Relaxed point defects in Ga3AlO6 (P-1)

Each is one defect in a periodic cell, named by the atoms that it adds and removes. Nearby atoms may have rearranged, and its site needn't be the most stable one. Unless it was free, the lattice is the bulk crystal's, which may come from another functional.

Mo in place of one Al atom (Al9Ga30MoO60, atomic moments summing to 1 μB), relaxed in HSE06:
100
Lattice="4.5004 7.4543 5.6025 7.4972 -4.6652 5.5853 9.0047 -1.3901 -5.5928" pbc="T T T"
O 7.49 -1.03 -4.271
O 8.954 -2.522 -2.174
O 12.07 -2.525 -2.158
Ga 6.033 0.681 -1.654
Ga 8.994 0.714 -1.656
Ga 12.018 0.68 -1.652
O 4.497 -0.273 -1.405
O 10.496 -0.301 -1.406
O 7.522 -0.333 -1.325
O 13.506 -0.344 -1.327
Ga 10.506 -2.186 -1.062
Al 7.532 -2.176 -1.005
Al 13.513 -2.18 -1.008
Ga 11.934 3.878 -1.038
O 13.543 -4.001 -0.367
O 9.03 2.045 -0.357
O 5.968 2.009 -0.339
O 11.937 1.989 -0.332
O 6.059 -1.996 0.33
O 8.967 -2.036 0.345
O 12.045 -1.996 0.329
O 14.964 -2.028 0.351
O 10.437 4.02 0.367
O 13.399 4.043 0.398
Ga 12.021 -3.851 1.036
Al 14.997 -3.858 0.998
Al 4.497 2.192 1.004
Al 10.482 2.171 1.002
Ga 7.505 2.195 1.059
Ga 13.476 2.176 1.086
O 1.51 0.271 1.346
O 10.481 0.327 1.316
O 4.503 0.352 1.323
O 7.51 0.302 1.391
O 13.499 0.295 1.409
Ga 5.989 -0.67 1.644
Ga 11.974 -0.677 1.649
Ga 3.035 -0.695 1.664
Ga 9.01 -0.713 1.658
Ga 15.014 -0.702 1.654
Ga 10.525 5.364 1.658
Ga 13.474 5.408 1.67
O 7.547 -3.501 2.132
O 10.457 -3.494 2.111
O 16.449 -3.534 2.146
O 13.569 -3.512 2.164
O 3.055 2.501 2.166
O 5.942 2.539 2.163
O 9.061 2.509 2.168
O 11.915 2.507 2.17
O 15.06 2.547 2.166
O 5.943 -1.131 3.414
O 9.061 -1.147 3.439
O 11.931 -1.141 3.417
O 15.049 -1.136 3.431
O 17.904 -1.124 3.421
O 4.399 4.879 3.379
O 7.603 4.889 3.357
O 10.606 4.938 3.435
Ga 7.473 -3.92 3.903
Ga 10.525 -3.875 3.893
Ga 5.986 2.06 3.929
Ga 9.021 2.07 3.94
Ga 11.98 2.099 3.947
Ga 15.01 2.078 3.933
Ga 17.978 2.103 3.952
O 7.504 1.085 4.201
O 13.491 1.099 4.212
O 19.494 1.115 4.207
O 10.509 1.049 4.271
O 16.498 1.06 4.266
Ga 7.498 -0.792 4.539
Ga 13.489 -0.798 4.524
Ga 9.061 5.278 4.542
Al 10.505 -0.782 4.594
Al 16.483 -0.786 4.588
Mo 6.006 5.285 4.604
O 7.446 -2.638 5.249
O 10.551 -2.599 5.237
O 12.05 3.439 5.233
O 14.961 3.404 5.242
O 6.039 3.329 5.298
O 8.981 3.387 5.254
O 9.043 -0.61 5.939
O 11.97 -0.643 5.937
O 15.035 -0.606 5.92
O 7.605 5.393 6.001
Ga 9.005 -2.483 6.639
Al 7.517 3.557 6.619
Ga 10.499 3.59 6.639
Al 13.497 3.588 6.587
O 7.49 1.725 6.931
O 13.494 1.742 6.944
O 16.531 1.719 6.948
O 10.496 1.706 6.957
Ga 8.986 0.722 7.247
Ga 11.999 0.703 7.212
Ga 15.012 0.745 7.198
O 8.949 3.901 7.765
O 13.511 2.61 9.788

Mo in place of one Al atom (Al9Ga30MoO60, charge -1, atomic moments summing to 2.1 μB), loosely relaxed in HSE06:
100
Lattice="4.5004 7.4543 5.6025 7.4972 -4.6652 5.5853 9.0047 -1.3901 -5.5928" pbc="T T T"
O 7.488 -1.03 -4.268
O 8.95 -2.529 -2.17
O 12.072 -2.535 -2.152
Ga 6.031 0.678 -1.651
Ga 8.994 0.713 -1.654
Ga 12.019 0.679 -1.648
O 4.494 -0.281 -1.407
O 10.495 -0.305 -1.406
O 13.505 -0.353 -1.328
O 7.521 -0.339 -1.323
Ga 10.505 -2.19 -1.061
Al 7.53 -2.179 -1.001
Al 13.514 -2.185 -1.003
Ga 11.937 3.871 -1.04
O 13.546 -4.005 -0.363
O 9.033 2.042 -0.352
O 5.965 2.004 -0.335
O 11.935 1.988 -0.326
O 6.056 -1.997 0.328
O 8.966 -2.04 0.344
O 12.047 -1.999 0.329
O 14.963 -2.032 0.352
O 10.438 4.016 0.366
O 13.402 4.045 0.408
Ga 12.021 -3.852 1.04
Al 14.996 -3.859 0.999
Al 4.496 2.192 1.005
Al 10.482 2.17 1.005
Ga 7.505 2.195 1.064
Ga 13.481 2.174 1.09
O 10.48 0.327 1.319
O 4.505 0.354 1.326
O 1.512 0.275 1.359
O 7.511 0.302 1.396
O 13.499 0.292 1.418
Ga 5.99 -0.673 1.646
Ga 3.036 -0.694 1.671
Ga 9.009 -0.719 1.661
Ga 11.973 -0.682 1.651
Ga 15.014 -0.707 1.658
Ga 10.525 5.357 1.66
Ga 13.474 5.41 1.675
O 7.549 -3.494 2.135
O 10.455 -3.489 2.111
O 16.445 -3.53 2.148
O 13.57 -3.512 2.166
O 3.058 2.505 2.169
O 5.939 2.539 2.162
O 9.064 2.512 2.171
O 11.914 2.509 2.17
O 15.064 2.546 2.171
O 7.597 4.873 3.349
O 9.064 -1.154 3.443
O 5.939 -1.14 3.417
O 11.926 -1.149 3.42
O 15.052 -1.145 3.436
O 17.904 -1.134 3.423
O 4.402 4.859 3.375
O 10.603 4.931 3.44
Ga 7.474 -3.919 3.907
Ga 10.524 -3.871 3.896
Ga 5.985 2.056 3.93
Ga 9.018 2.069 3.943
Ga 11.98 2.099 3.948
Ga 15.011 2.075 3.938
Ga 17.978 2.1 3.954
O 7.503 1.077 4.2
O 13.49 1.094 4.213
O 19.495 1.107 4.205
O 10.508 1.046 4.273
O 16.499 1.052 4.269
Ga 7.497 -0.797 4.539
Ga 13.488 -0.804 4.523
Ga 9.054 5.272 4.541
Al 10.504 -0.783 4.598
Al 16.485 -0.791 4.591
Mo 6.006 5.274 4.621
O 10.554 -2.598 5.242
O 12.05 3.438 5.238
O 7.443 -2.64 5.258
O 6.039 3.305 5.307
O 8.978 3.386 5.259
O 14.959 3.399 5.25
O 9.043 -0.61 5.938
O 11.969 -0.645 5.936
O 15.036 -0.609 5.917
O 7.6 5.392 6.013
Ga 9.005 -2.483 6.643
Al 7.514 3.554 6.619
Ga 10.5 3.592 6.645
Al 13.496 3.588 6.591
O 7.491 1.722 6.936
O 13.493 1.745 6.949
O 10.498 1.707 6.963
O 16.533 1.719 6.953
Ga 8.987 0.719 7.248
Ga 11.999 0.699 7.212
Ga 15.013 0.743 7.195
O 8.948 3.901 7.766
O 13.512 2.624 9.794
